Relaxed structures from a DFT study of gaseous SnMe(CF3); name: methyl(trifluoromethyl)tin

They can include metastable forms and fragments. An ion may have rearranged or come apart. Learned potentials proposed many of the starting structures.

The neutral form of SnMe(CF3) (2 C, 3 F, 3 H and 1 Sn atoms, singlet), relaxed in ωB97X-D3(BJ):
9
pbc="F F F"
Sn -1.092 0.632 1.012
C 0.633 -0.633 1.319
H 1.528 -0.103 0.978
H 0.537 -1.533 0.703
H 0.761 -0.92 2.363
F -1.479 1.463 -1.933
C -0.67 0.653 -1.205
F -0.821 -0.596 -1.735
F 0.602 1.037 -1.5

The cation of SnMe(CF3) (2 C, 3 F, 3 H and 1 Sn atoms, charge +1, doublet), relaxed in ωB97X-D3(BJ):
9
pbc="F F F"
Sn -0.855 0.469 0.793
C 0.739 -0.748 1.512
H 1.665 -0.251 1.21
H 0.645 -1.712 1.002
H 0.689 -0.868 2.592
F -1.672 1.582 -1.935
C -0.763 0.759 -1.458
F -0.91 -0.452 -1.994
F 0.46 1.22 -1.722

The anion of SnMe(CF3) (2 C, 3 F, 3 H and 1 Sn atoms, charge -1, doublet), relaxed in ωB97X-D3(BJ):
9
pbc="F F F"
Sn -1.099 0.668 1.047
C 0.655 -0.669 1.342
H 1.575 -0.18 1.006
H 0.533 -1.598 0.777
H 0.762 -0.919 2.403
F -1.551 1.452 -1.952
C -0.683 0.673 -1.214
F -0.757 -0.564 -1.825
F 0.565 1.137 -1.582
